Relaxed structures from a DFT study of gaseous V(CF3)Cl3; name: trichloro(trifluoromethyl)vanadium

They can include metastable forms and fragments. An ion may have rearranged or come apart. Learned potentials proposed many of the starting structures.

The neutral form of V(CF3)Cl3 (1 C, 3 Cl, 3 F and 1 V atoms, doublet), relaxed in ωB97X-D3(BJ):
8
pbc="F F F"
V -0.368 0.237 -0.949
F 0.662 0.897 1.626
C 0.398 -0.203 0.906
F 1.52 -0.935 0.838
F -0.531 -0.92 1.563
Cl -2.184 1.242 -0.498
Cl 1.242 1.363 -1.703
Cl -0.738 -1.681 -1.783

The cation of V(CF3)Cl3 (1 C, 3 Cl, 3 F and 1 V atoms, charge +1, singlet), relaxed in ωB97X-D3(BJ):
8
pbc="F F F"
V -0.329 0.206 -0.948
F 0.571 0.94 1.572
C 0.342 -0.214 0.981
F 1.442 -0.928 0.87
F -0.613 -0.887 1.588
Cl -2.017 1.299 -0.594
Cl 1.241 1.24 -1.745
Cl -0.636 -1.657 -1.724

The anion of V(CF3)Cl3 (1 C, 3 Cl, 3 F and 1 V atoms, charge -1, triplet), relaxed in ωB97X-D3(BJ):
8
pbc="F F F"
V -0.368 0.235 -0.94
F 0.677 0.86 1.727
C 0.377 -0.239 0.964
F 1.534 -0.974 0.937
F -0.488 -0.976 1.73
Cl -2.243 1.391 -0.574
Cl 1.238 1.439 -1.918
Cl -0.726 -1.735 -1.927

The neutral form of V(CF3)Cl2 (1 C, 2 Cl, 3 F and 1 V atoms, triplet), relaxed in ωB97X-D3(BJ):
7
pbc="F F F"
V -0.279 0.391 1.054
F 1.562 -0.609 -0.888
C 0.251 -0.272 -0.845
F 0.052 0.674 -1.79
F -0.451 -1.366 -1.221
Cl -1.525 2.145 1.107
Cl 0.39 -0.963 2.583

The cation of V(CF3)Cl2 (1 C, 2 Cl, 3 F and 1 V atoms, charge +1, doublet), relaxed in ωB97X-D3(BJ):
7
pbc="F F F"
V 0.17 -0.023 0.991
F 1.727 0.562 1.176
C 0.019 0.043 -1.107
F 0.84 0.641 -1.85
F -0.923 -0.473 -1.758
Cl -1.462 1.26 1.26
Cl -0.37 -2.01 1.289

The anion of V(CF3)Cl2 (1 C, 2 Cl, 3 F and 1 V atoms, charge -1, quartet), relaxed in ωB97X-D3(BJ):
7
pbc="F F F"
V 0.054 0.598 1.098
F 1.329 -1.004 -1.094
C 0.148 -0.318 -0.849
F 0.083 0.584 -1.902
F -0.832 -1.239 -1.149
Cl -1.575 2.224 1.161
Cl 0.793 -0.844 2.735
